Relaxed structures from a DFT study of SiH2OC(CH3)(CHC(CH3)(O)) adsorbed on Cu(111)

They can include metastable forms and reference structures, such as a clean host or a free molecule. Learned potentials proposed many of the starting structures, and made any amorphous part.

A slab (C5Cu64H9O2Si), relaxed in rev-vdW-DF2 with the first 32 atoms held:
81
Lattice="10.2041 0 0 -5.102 8.837 0 0 0 25" pbc="T T F"
Cu 1.276 0.736 6
Cu 3.826 0.736 6
Cu 6.378 0.736 6
Cu 8.929 0.736 6
Cu 0 2.946 6
Cu 2.551 2.946 6
Cu 5.102 2.946 6
Cu 7.653 2.946 6
Cu -1.276 5.155 6
Cu 1.275 5.155 6
Cu 3.826 5.155 6
Cu 6.378 5.155 6
Cu -2.551 7.364 6
Cu 0 7.364 6
Cu 2.551 7.364 6
Cu 5.102 7.364 6
Cu 0 0 8.083
Cu 2.551 0 8.083
Cu 5.102 0 8.083
Cu 7.653 0 8.083
Cu -1.276 2.209 8.083
Cu 1.275 2.209 8.083
Cu 3.826 2.209 8.083
Cu 6.378 2.209 8.083
Cu -2.551 4.418 8.083
Cu 0 4.418 8.083
Cu 2.551 4.418 8.083
Cu 5.102 4.418 8.083
Cu -3.827 6.628 8.083
Cu -1.276 6.628 8.083
Cu 1.276 6.628 8.083
Cu 3.826 6.628 8.083
Cu -0.033 1.487 10.13
Cu 5.072 1.487 10.116
Cu -1.31 3.706 10.131
Cu 6.335 3.695 10.148
Cu -2.584 5.91 10.134
Cu 5.072 5.912 10.134
Cu -3.856 8.119 10.139
Cu -1.312 8.129 10.15
Cu 3.793 8.114 10.145
Cu 2.529 1.499 10.174
Cu 7.605 1.488 10.165
Cu 1.256 3.71 10.193
Cu 3.788 3.684 10.169
Cu -0.023 5.902 10.172
Cu 2.496 5.903 10.169
Cu 1.234 8.128 10.158
Cu 1.225 0.746 12.186
Cu 3.808 0.756 12.247
Cu 8.886 0.753 12.205
Cu -0.071 2.942 12.153
Cu 5.08 2.944 12.207
Cu 7.615 2.978 12.197
Cu -1.346 5.18 12.192
Cu 3.801 5.185 12.161
Cu 6.332 5.176 12.202
Cu -2.603 7.383 12.197
Cu -0.052 7.394 12.196
Cu 2.514 7.404 12.199
Cu 5.062 7.386 12.207
Cu 6.326 0.766 12.269
Cu 2.502 2.951 12.302
Cu 1.228 5.206 12.328
Si 4.888 1.256 14.335
O 0.923 4.917 14.442
H 4.323 5.482 14.563
C 2.285 2.997 14.826
H 2.209 1.911 14.925
C 1.038 3.74 14.873
H 6.215 0.94 14.96
H 3.92 0.367 15.071
O 4.633 2.817 15.078
H -1.088 3.5 15.121
C 3.534 3.561 15.067
H -0.144 1.981 15.348
C 3.795 4.988 15.405
C -0.154 3.069 15.506
H 2.879 5.551 15.609
H 4.485 5.024 16.262
H -0.11 3.247 16.595

A slab (C5Cu64H9O2Si), relaxed in rev-vdW-DF2 with the first 32 atoms held:
81
Lattice="10.2041 0 0 -5.102 8.837 0 0 0 25" pbc="T T F"
Cu 1.276 0.736 6
Cu 3.826 0.736 6
Cu 6.378 0.736 6
Cu 8.929 0.736 6
Cu 0 2.946 6
Cu 2.551 2.946 6
Cu 5.102 2.946 6
Cu 7.653 2.946 6
Cu -1.276 5.155 6
Cu 1.275 5.155 6
Cu 3.826 5.155 6
Cu 6.378 5.155 6
Cu -2.551 7.364 6
Cu 0 7.364 6
Cu 2.551 7.364 6
Cu 5.102 7.364 6
Cu 0 0 8.083
Cu 2.551 0 8.083
Cu 5.102 0 8.083
Cu 7.653 0 8.083
Cu -1.276 2.209 8.083
Cu 1.275 2.209 8.083
Cu 3.826 2.209 8.083
Cu 6.378 2.209 8.083
Cu -2.551 4.418 8.083
Cu 0 4.418 8.083
Cu 2.551 4.418 8.083
Cu 5.102 4.418 8.083
Cu -3.827 6.628 8.083
Cu -1.276 6.628 8.083
Cu 1.276 6.628 8.083
Cu 3.826 6.628 8.083
Cu 7.622 1.484 10.136
Cu -1.305 3.698 10.127
Cu 1.246 3.704 10.145
Cu -2.592 5.907 10.141
Cu -0.031 5.91 10.143
Cu 2.518 5.912 10.143
Cu -3.863 8.133 10.15
Cu -1.308 8.121 10.14
Cu 1.241 8.121 10.143
Cu 3.796 8.112 10.135
Cu -0.019 1.477 10.18
Cu 2.499 1.482 10.182
Cu 5.069 1.514 10.175
Cu 3.807 3.684 10.17
Cu 6.326 3.7 10.181
Cu 5.068 5.913 10.154
Cu 6.345 0.744 12.195
Cu 3.797 0.75 12.187
Cu 8.867 0.753 12.208
Cu -0.047 2.986 12.208
Cu 2.492 2.983 12.201
Cu 7.646 2.958 12.161
Cu -1.306 5.174 12.189
Cu 1.225 5.181 12.217
Cu 3.754 5.185 12.176
Cu 6.356 5.192 12.21
Cu -2.574 7.386 12.173
Cu -0.041 7.383 12.206
Cu 2.492 7.379 12.209
Cu 5.034 7.372 12.21
Cu 1.246 0.785 12.346
Cu 5.05 2.981 12.347
H 1.277 0.772 14.18
Si -4.59 8.237 14.236
O 5.384 2.927 14.403
H 5.154 5.451 14.53
C 6.108 5.092 14.933
C 6.178 3.657 15.059
O -3.405 7.342 15.145
C -3.16 6.045 15.29
H 4.58 8.511 15.287
H 8.081 2.749 15.382
H -1.338 4.878 15.363
H -1.14 6.644 15.537
C -1.774 5.787 15.796
C 7.155 2.944 15.955
H 6.731 1.968 16.223
H 7.419 3.51 16.856
H -1.774 5.684 16.894

A slab (C5Cu64H9O2Si), relaxed in rev-vdW-DF2 with the first 32 atoms held:
81
Lattice="10.2041 0 0 -5.102 8.837 0 0 0 25" pbc="T T F"
Cu 1.276 0.736 6
Cu 3.826 0.736 6
Cu 6.378 0.736 6
Cu 8.929 0.736 6
Cu 0 2.946 6
Cu 2.551 2.946 6
Cu 5.102 2.946 6
Cu 7.653 2.946 6
Cu -1.276 5.155 6
Cu 1.275 5.155 6
Cu 3.826 5.155 6
Cu 6.378 5.155 6
Cu -2.551 7.364 6
Cu 0 7.364 6
Cu 2.551 7.364 6
Cu 5.102 7.364 6
Cu 0 0 8.083
Cu 2.551 0 8.083
Cu 5.102 0 8.083
Cu 7.653 0 8.083
Cu -1.276 2.209 8.083
Cu 1.275 2.209 8.083
Cu 3.826 2.209 8.083
Cu 6.378 2.209 8.083
Cu -2.551 4.418 8.083
Cu 0 4.418 8.083
Cu 2.551 4.418 8.083
Cu 5.102 4.418 8.083
Cu -3.827 6.628 8.083
Cu -1.276 6.628 8.083
Cu 1.276 6.628 8.083
Cu 3.826 6.628 8.083
Cu 2.52 1.493 10.144
Cu 5.069 1.494 10.135
Cu -1.29 3.698 10.145
Cu 3.79 3.704 10.135
Cu 6.356 3.699 10.136
Cu -2.584 5.905 10.138
Cu 5.066 5.907 10.136
Cu -3.859 8.124 10.123
Cu -1.303 8.123 10.141
Cu -0.045 1.504 10.19
Cu 7.627 1.503 10.168
Cu 1.227 3.69 10.172
Cu -0.044 5.904 10.154
Cu 2.516 5.927 10.166
Cu 1.254 8.106 10.169
Cu 3.771 8.127 10.177
Cu 5.089 7.387 12.145
Cu 1.26 0.742 12.188
Cu 3.792 0.757 12.21
Cu 6.319 0.772 12.17
Cu 2.538 2.962 12.198
Cu 5.066 2.969 12.198
Cu 7.604 3.014 12.223
Cu -1.35 5.196 12.222
Cu 1.222 5.182 12.182
Cu 3.791 5.159 12.188
Cu 6.319 5.189 12.207
Cu -2.591 7.394 12.197
Cu -0.063 7.386 12.204
Cu 8.884 0.76 12.259
Cu 0.005 2.961 12.333
Cu 2.487 7.375 12.325
H 0.074 3.059 14.162
Si -1.416 3.588 14.195
O 2.95 7.117 14.43
H 5.838 0.88 14.614
C 8.99 0.409 14.934
C 3.894 7.797 14.909
H -0.245 0.908 15.016
H -1.313 4.752 15.126
H 5.172 6.076 15.109
C 7.868 1.176 15.188
O 7.958 2.505 15.261
H -4.193 7.651 15.361
C 6.501 0.664 15.478
C 5.078 7.091 15.518
H 1.377 8.422 15.659
H 6.088 1.223 16.331
H 4.916 7.016 16.608

A slab (C5Cu64H9O2Si), relaxed in rev-vdW-DF2 with the first 32 atoms held:
81
Lattice="10.2041 0 0 -5.102 8.837 0 0 0 25" pbc="T T F"
Cu 1.276 0.736 6
Cu 3.826 0.736 6
Cu 6.378 0.736 6
Cu 8.929 0.736 6
Cu 0 2.946 6
Cu 2.551 2.946 6
Cu 5.102 2.946 6
Cu 7.653 2.946 6
Cu -1.276 5.155 6
Cu 1.275 5.155 6
Cu 3.826 5.155 6
Cu 6.378 5.155 6
Cu -2.551 7.364 6
Cu 0 7.364 6
Cu 2.551 7.364 6
Cu 5.102 7.364 6
Cu 0 0 8.083
Cu 2.551 0 8.083
Cu 5.102 0 8.083
Cu 7.653 0 8.083
Cu -1.276 2.209 8.083
Cu 1.275 2.209 8.083
Cu 3.826 2.209 8.083
Cu 6.378 2.209 8.083
Cu -2.551 4.418 8.083
Cu 0 4.418 8.083
Cu 2.551 4.418 8.083
Cu 5.102 4.418 8.083
Cu -3.827 6.628 8.083
Cu -1.276 6.628 8.083
Cu 1.276 6.628 8.083
Cu 3.826 6.628 8.083
Cu -0.036 1.491 10.129
Cu 2.517 1.492 10.145
Cu 5.069 1.487 10.14
Cu -1.314 3.712 10.144
Cu 3.789 3.703 10.137
Cu 6.344 3.704 10.145
Cu -2.578 5.911 10.148
Cu 5.071 5.913 10.144
Cu -3.865 8.122 10.133
Cu -1.3 8.122 10.129
Cu 1.263 8.115 10.141
Cu 7.606 1.488 10.159
Cu 1.24 3.72 10.162
Cu -0.024 5.915 10.2
Cu 2.499 5.916 10.205
Cu 3.776 8.109 10.176
Cu 1.228 0.762 12.198
Cu 3.764 0.775 12.223
Cu 6.301 0.782 12.227
Cu 8.889 0.775 12.194
Cu -0.067 2.951 12.157
Cu 2.521 2.954 12.192
Cu 5.063 2.974 12.202
Cu 7.603 2.976 12.206
Cu -1.342 5.19 12.238
Cu 3.826 5.157 12.187
Cu 6.344 5.179 12.216
Cu -2.594 7.401 12.18
Cu -0.052 7.447 12.2
Cu 5.09 7.388 12.202
Cu 1.231 5.154 12.31
Cu 2.558 7.37 12.318
H 2.519 7.286 14.106
Si 1.171 8.119 14.17
O 1.276 4.794 14.416
H -2.331 8.108 14.887
H 6.711 0.417 15.043
H 0.954 2.358 15.05
C 0.237 4.385 14.992
C -0.934 5.21 15.197
C -0.927 6.577 15.341
O 0.18 7.314 15.299
H -0.796 2.531 15.444
H -1.869 4.7 15.434
C 0.201 2.983 15.547
H -3.046 6.709 15.746
C -2.16 7.35 15.675
H 0.435 3.027 16.625
H -2.014 7.897 16.619
